Relaxed structures from a DFT study of Pt on Ti's site at the coherent twin boundary through the cations on (111) in TiN (Fm-3m)

They can include metastable forms and reference structures, such as a clean host or a free molecule. Learned potentials proposed many of the starting structures, and made any amorphous part.

A guest at one site (N126PtTi125), relaxed in r2SCAN:
252
Lattice="8.9782 0 0 -4.4891 7.7754 0 0 0 34.3876" pbc="T T T"
Ti 7.511 0.846 1.147
Ti 4.502 0.868 1.145
Ti 3.002 3.449 1.135
Ti 5.988 3.441 1.145
Ti 0.01 3.494 1.083
Ti -1.464 6.028 1.082
Ti 1.467 6.018 1.083
Ti 1.493 0.843 1.154
Ti 4.504 6.059 1.154
N 0.027 1.81 2.233
N 2.934 6.845 2.233
N -2.93 6.874 2.288
N 3.002 1.724 2.354
N 6 1.719 2.364
N -1.494 4.31 2.356
N 1.508 4.312 2.361
N 4.497 4.312 2.355
N 0.009 6.913 2.356
Ti 1.481 2.554 3.548
Ti -2.996 5.217 3.55
Ti 3.017 5.214 3.548
Ti -1.528 7.76 3.55
Ti -1.455 2.551 3.56
Ti 4.491 2.59 3.607
Ti 0.003 5.181 3.582
Ti 1.551 7.759 3.559
Pt 8.77 0.118 4.094
N 4.479 0.862 4.823
N -0.002 3.441 4.814
N 2.989 3.457 4.821
N 5.981 3.464 4.823
N -1.5 6.049 4.81
N 1.507 6.055 4.814
N 1.675 0.93 4.86
N 7.235 1.005 4.92
N 4.521 5.858 4.86
Ti -1.508 4.326 6.026
Ti 1.486 4.325 6.012
Ti -2.982 6.904 6.032
Ti -0.013 6.916 6.026
Ti 2.992 1.736 6.114
Ti 0.002 1.774 6.094
Ti 5.944 1.751 6.145
Ti 4.48 4.315 6.114
Ti 2.953 6.885 6.094
N 8.969 0.004 7.239
N 1.48 2.597 7.247
N -2.995 5.195 7.243
N -0.008 5.187 7.229
N 2.979 5.194 7.247
N -1.508 7.77 7.243
N -1.496 2.604 7.255
N 4.472 2.6 7.272
N 1.485 7.767 7.255
Ti 1.484 0.859 8.542
Ti 4.478 0.854 8.549
Ti 7.475 0.867 8.547
Ti -0.008 3.472 8.546
Ti 2.974 3.466 8.543
Ti 5.988 3.469 8.549
Ti -1.502 6.05 8.533
Ti 1.477 6.045 8.546
Ti 4.486 6.059 8.542
N 2.983 0.004 9.835
N 5.979 0.004 9.839
N 8.97 0.004 9.833
N 1.488 2.592 9.835
N 4.482 2.595 9.84
N 7.475 2.594 9.839
N -0.008 5.187 9.83
N 2.988 5.189 9.835
N 5.976 5.188 9.835
Ti -0.006 1.732 11.024
Ti 2.984 1.732 11.026
Ti 5.978 1.731 11.028
Ti -1.502 4.324 11.026
Ti 1.489 4.323 11.031
Ti 4.48 4.324 11.026
Ti -2.997 6.913 11.027
Ti -0.008 6.912 11.026
Ti 2.985 6.914 11.024
N 1.49 0.867 12.241
N 4.482 0.866 12.239
N 7.475 0.867 12.241
N -0.007 3.458 12.241
N 2.986 3.459 12.24
N 5.98 3.459 12.239
N -1.503 6.05 12.241
N 1.49 6.051 12.241
N 4.482 6.05 12.241
Ti 2.987 0.002 13.476
Ti 5.98 0.001 13.477
Ti 8.972 0.003 13.478
Ti 1.491 2.594 13.476
Ti 4.482 2.595 13.475
Ti 7.477 2.595 13.477
Ti -0.007 5.187 13.475
Ti 2.987 5.186 13.476
Ti 5.98 5.186 13.476
N -0.005 1.73 14.69
N 2.987 1.73 14.69
N 5.98 1.73 14.689
N -1.502 4.322 14.69
N 1.491 4.322 14.689
N 4.484 4.322 14.69
N -2.998 6.913 14.689
N -0.005 6.913 14.69
N 2.988 6.913 14.69
Ti 1.491 0.865 15.904
Ti 4.485 0.866 15.904
Ti 7.477 0.865 15.904
Ti -0.005 3.457 15.904
Ti 2.989 3.457 15.905
Ti 5.981 3.457 15.904
Ti -1.501 6.049 15.904
Ti 1.492 6.049 15.904
Ti 4.484 6.05 15.904
N 2.989 0.001 17.126
N 5.981 0.001 17.126
N 8.974 0.001 17.126
N 1.493 2.593 17.126
N 4.485 2.593 17.126
N 7.478 2.593 17.126
N -0.004 5.185 17.125
N 2.989 5.185 17.126
N 5.981 5.185 17.126
Ti -0.003 1.729 18.348
Ti 2.989 1.729 18.348
Ti 5.982 1.729 18.348
Ti -1.499 4.321 18.349
Ti 1.492 4.321 18.349
Ti 4.486 4.32 18.348
Ti -2.996 6.912 18.349
Ti -0.004 6.912 18.349
Ti 2.99 6.912 18.348
N 1.494 0.864 19.563
N 4.486 0.865 19.563
N 7.479 0.864 19.562
N -0.003 3.456 19.563
N 2.99 3.456 19.562
N 5.983 3.456 19.563
N -1.499 6.048 19.563
N 1.494 6.048 19.563
N 4.486 6.048 19.563
Ti 2.991 0 20.775
Ti 5.983 0 20.775
Ti 8.976 0 20.775
Ti 1.494 2.592 20.775
Ti 4.487 2.592 20.775
Ti 7.48 2.592 20.775
Ti -0.002 5.184 20.774
Ti 2.991 5.184 20.775
Ti 5.984 5.184 20.775
N -0.001 1.728 22.01
N 2.991 1.728 22.011
N 5.984 1.728 22.01
N -1.498 4.319 22.011
N 1.495 4.319 22.011
N 4.488 4.319 22.011
N -2.994 6.911 22.01
N -0.001 6.911 22.011
N 2.991 6.911 22.01
Ti 1.495 0.863 23.229
Ti 4.488 0.864 23.23
Ti 7.481 0.864 23.229
Ti -0.001 3.455 23.229
Ti 2.992 3.455 23.229
Ti 5.984 3.455 23.23
Ti -1.497 6.047 23.229
Ti 1.495 6.047 23.229
Ti 4.488 6.047 23.229
N -1.496 2.591 24.414
N 1.496 2.591 24.415
N 4.489 2.591 24.416
N -2.993 5.183 24.415
N 0 5.183 24.415
N 2.993 5.183 24.415
N -4.489 7.774 24.414
N -1.497 7.774 24.415
N 1.497 7.774 24.414
Ti 0.001 1.725 25.706
Ti 2.994 1.726 25.706
Ti 5.987 1.726 25.706
Ti -1.495 4.318 25.707
Ti 1.498 4.318 25.707
Ti 4.491 4.318 25.706
Ti -2.992 6.91 25.706
Ti 0.001 6.91 25.707
Ti 2.995 6.91 25.706
N -1.494 2.589 26.998
N 1.5 2.589 26.999
N 4.492 2.589 27.001
N -2.99 5.181 26.999
N 0.003 5.181 27
N 2.996 5.18 26.999
N -4.486 7.773 26.998
N -1.493 7.773 26.999
N 1.499 7.773 26.998
Ti 1.501 0.861 28.186
Ti 4.493 0.861 28.193
Ti 7.485 0.861 28.186
Ti 0.003 3.452 28.181
Ti 2.997 3.452 28.194
Ti 5.989 3.452 28.193
Ti -1.493 6.044 28.182
Ti 1.5 6.045 28.181
Ti 4.493 6.043 28.186
N 0.004 1.726 29.403
N 2.996 1.724 29.402
N 5.991 1.724 29.403
N -1.492 4.316 29.403
N 1.501 4.316 29.403
N 4.493 4.318 29.402
N -2.988 6.907 29.404
N 0.004 6.908 29.403
N 2.996 6.907 29.403
Ti 2.997 0.003 30.64
Ti 5.991 0.001 30.641
Ti 1.506 2.582 30.641
Ti 4.492 2.589 30.632
Ti 7.483 2.585 30.641
Ti 0.004 5.18 30.631
Ti 3.005 5.179 30.641
Ti 5.984 5.177 30.64
Ti -4.486 7.772 30.647
N 0.004 3.448 31.846
N -1.494 6.045 31.847
N 1.504 6.046 31.846
N 1.504 0.861 31.855
N 4.495 0.86 31.852
N 7.487 0.86 31.855
N 2.999 3.451 31.853
N 5.991 3.451 31.852
N 4.495 6.041 31.855
Ti 0.008 1.724 33.061
Ti 3.002 1.723 33.075
Ti 5.991 1.723 33.068
Ti -1.485 4.319 33.07
Ti 1.496 4.319 33.056
Ti 4.497 4.313 33.075
Ti -2.991 6.909 33.054
Ti 0.005 6.901 33.07
Ti 2.999 6.905 33.061
N 0.005 5.18 34.248
N -1.492 2.585 34.291
N 1.507 2.589 34.286
N 4.498 2.586 34.297
N -2.989 5.178 34.29
N 3 5.175 34.286
N -4.48 7.769 34.286
N -1.49 7.773 34.29
N 1.503 7.774 34.291

A guest at one site (N126PtTi125), relaxed in r2SCAN:
252
Lattice="8.9782 0 0 -4.4891 7.7754 0 0 0 34.3876" pbc="T T T"
Pt 1.219 0.692 0.733
Ti 5.995 3.46 1.143
Ti 1.503 6.051 1.119
Ti 4.46 0.875 1.181
Ti 7.524 0.873 1.174
Ti 0.026 3.439 1.185
Ti 2.988 3.423 1.181
Ti -1.497 6.077 1.185
Ti 4.517 6.075 1.174
N 5.996 1.727 2.375
N 3.052 1.761 2.433
N -1.485 4.325 2.374
N 1.506 4.328 2.382
N 4.494 4.327 2.375
N 0.013 6.915 2.382
N 3.012 6.921 2.369
N -0.054 1.806 2.508
N -2.951 6.824 2.509
Ti 0.039 0.022 3.581
Ti 2.991 0.031 3.581
Ti 1.522 2.574 3.58
Ti 4.529 2.614 3.642
Ti 7.444 2.627 3.64
Ti 5.998 5.132 3.64
Ti 0.01 5.189 3.596
Ti 2.994 5.204 3.585
Ti 1.515 7.764 3.585
N 1.509 0.871 4.845
N 4.496 0.864 4.84
N 7.493 0.862 4.84
N 0.009 3.465 4.847
N 2.996 3.46 4.84
N -1.483 6.049 4.847
N 1.508 6.053 4.837
N 4.494 6.057 4.84
N 5.996 3.461 4.881
Ti 0.012 1.732 6.061
Ti 2.993 1.727 6.075
Ti 5.989 1.745 6.051
Ti -1.502 4.316 6.079
Ti 1.509 4.332 6.055
Ti 4.506 4.313 6.051
Ti -2.982 6.919 6.061
Ti 0.018 6.914 6.055
Ti 2.998 6.914 6.067
N 0.006 0.003 7.246
N 3.002 0.003 7.247
N 5.994 0.002 7.248
N 1.504 2.597 7.247
N 0.008 5.187 7.247
N 3 5.188 7.248
N -1.486 2.591 7.254
N 4.491 2.592 7.253
N -2.987 5.191 7.254
Ti 1.5 0.865 8.541
Ti 4.497 0.864 8.54
Ti 7.487 0.866 8.539
Ti 0.009 3.458 8.54
Ti 2.997 3.462 8.54
Ti 1.5 6.049 8.546
Ti 4.495 6.049 8.539
Ti -1.489 6.053 8.54
Ti 5.989 3.457 8.551
N 0.004 0.001 9.833
N 2.997 0.002 9.834
N 5.989 0.001 9.834
N -1.49 2.593 9.835
N 1.501 2.593 9.834
N 4.491 2.592 9.835
N -2.988 5.187 9.835
N 0.004 5.185 9.833
N 2.996 5.185 9.834
Ti 0.002 1.729 11.02
Ti 2.997 1.729 11.015
Ti 5.989 1.728 11.022
Ti -1.493 4.32 11.016
Ti 1.499 4.32 11.023
Ti 4.492 4.321 11.022
Ti -2.99 6.911 11.02
Ti 0.003 6.912 11.023
Ti 2.996 6.912 11.016
N 1.499 0.865 12.237
N 4.491 0.865 12.238
N 7.484 0.864 12.238
N 0.002 3.456 12.238
N 2.995 3.455 12.238
N 5.988 3.456 12.237
N -1.494 6.048 12.238
N 1.499 6.048 12.237
N 4.491 6.048 12.238
Ti 0.001 0 13.474
Ti 2.994 0.001 13.475
Ti -1.495 2.593 13.475
Ti 1.499 2.591 13.475
Ti 4.49 2.591 13.475
Ti -2.99 5.183 13.475
Ti 0.002 5.183 13.475
Ti 2.994 5.185 13.474
Ti 1.499 7.774 13.474
N 0.001 1.727 14.686
N 2.994 1.727 14.687
N 5.987 1.727 14.686
N -1.495 4.319 14.687
N 1.497 4.319 14.686
N 4.49 4.319 14.686
N -2.992 6.911 14.686
N 0.001 6.911 14.686
N 2.994 6.911 14.687
Ti 1.497 0.863 15.9
Ti 4.489 0.863 15.9
Ti 7.482 0.863 15.9
Ti 0 3.455 15.899
Ti 2.993 3.455 15.9
Ti 5.986 3.455 15.9
Ti -1.496 6.046 15.899
Ti 1.496 6.046 15.901
Ti 4.489 6.046 15.9
N 1.496 2.59 17.123
N 4.489 2.59 17.123
N 7.481 2.59 17.123
N 0 5.182 17.123
N 2.992 5.182 17.123
N 5.985 5.182 17.123
N -1.497 7.774 17.123
N 1.496 7.774 17.123
N 4.489 7.774 17.123
Ti -0.001 1.726 18.346
Ti 2.992 1.726 18.347
Ti 5.984 1.726 18.346
Ti -1.497 4.318 18.346
Ti 1.495 4.318 18.347
Ti 4.488 4.318 18.346
Ti -2.994 6.91 18.346
Ti -0.001 6.91 18.347
Ti 2.991 6.91 18.346
N 1.494 0.862 19.56
N 4.487 0.862 19.56
N 7.48 0.862 19.56
N -0.002 3.453 19.56
N 2.991 3.453 19.56
N 5.983 3.453 19.559
N -1.498 6.045 19.56
N 1.494 6.045 19.56
N 4.487 6.045 19.56
Ti 1.493 2.588 20.772
Ti 4.487 2.589 20.773
Ti 7.478 2.59 20.773
Ti -0.003 5.181 20.772
Ti 2.99 5.181 20.772
Ti 5.983 5.18 20.773
Ti -1.5 7.773 20.772
Ti 1.494 7.772 20.772
Ti 4.487 7.773 20.772
N -0.003 1.725 22.008
N 2.989 1.725 22.008
N 5.982 1.725 22.008
N -1.5 4.316 22.009
N 1.493 4.317 22.009
N 4.486 4.317 22.008
N -2.996 6.908 22.008
N -0.003 6.908 22.009
N 2.989 6.908 22.009
Ti 1.492 0.86 23.228
Ti 4.486 0.861 23.225
Ti 7.478 0.861 23.224
Ti -0.005 3.452 23.226
Ti 2.989 3.452 23.225
Ti 5.982 3.452 23.227
Ti -1.501 6.044 23.226
Ti 1.492 6.044 23.23
Ti 4.485 6.044 23.224
N 1.492 2.588 24.413
N 4.484 2.588 24.412
N 7.477 2.587 24.412
N -0.004 5.18 24.412
N 2.987 5.18 24.413
N 5.98 5.18 24.412
N -1.501 7.771 24.413
N 1.491 7.77 24.413
N 4.484 7.771 24.413
Ti -0.006 1.723 25.705
Ti 2.986 1.723 25.704
Ti 5.979 1.722 25.707
Ti -1.502 4.315 25.707
Ti 1.49 4.311 25.706
Ti 4.481 4.315 25.707
Ti -2.999 6.907 25.705
Ti -0.01 6.908 25.706
Ti 2.988 6.907 25.705
N 1.489 2.587 27
N 4.481 2.586 26.995
N 7.474 2.587 26.996
N -0.007 5.178 26.998
N 2.986 5.177 26.998
N 5.978 5.178 26.996
N -1.503 7.77 27
N 1.488 7.771 26.998
N 4.482 7.77 26.998
Ti 1.486 0.857 28.181
Ti 4.479 0.864 28.192
Ti 7.475 0.862 28.184
Ti -0.012 3.45 28.188
Ti 2.989 3.445 28.192
Ti 5.975 3.448 28.186
Ti -1.506 6.038 28.188
Ti 1.493 6.044 28.163
Ti 4.485 6.041 28.183
N -0.007 1.723 29.405
N 2.984 1.722 29.407
N 5.976 1.723 29.401
N -1.506 4.312 29.398
N 1.484 4.311 29.395
N 4.481 4.312 29.4
N -3 6.906 29.405
N -0.013 6.903 29.395
N 2.984 6.905 29.394
Ti 2.974 0.008 30.647
Ti 1.495 2.569 30.647
Ti 4.487 2.589 30.649
Ti 7.461 2.592 30.629
Ti -0.004 5.18 30.639
Ti 2.979 5.168 30.626
Ti 5.976 5.162 30.628
Ti 1.477 7.769 30.625
Ti 4.482 7.77 30.64
N 7.471 0.87 31.846
N 1.481 6.037 31.825
N 4.49 6.032 31.846
N 1.486 0.856 31.876
N 4.476 0.864 31.859
N -0.014 3.44 31.856
N 2.987 3.442 31.859
N 5.98 3.451 31.869
N -1.516 6.04 31.856
Ti 1.483 4.339 33.033
Ti 0.011 6.888 33.033
Ti 2.927 6.872 32.989
Ti -0.019 1.749 33.061
Ti 2.998 1.73 33.104
Ti 5.976 1.712 33.086
Ti -1.502 4.314 33.099
Ti 4.472 4.317 33.087
Ti -2.984 6.88 33.057
N 4.247 7.638 34.171
N 5.976 0.002 34.312
N -1.486 2.583 34.32
N 4.491 2.592 34.321
N 1.535 2.757 34.269
N -2.994 5.195 34.32
N -0.005 5.18 34.314
N 2.991 5.173 34.312
N -1.331 7.726 34.269
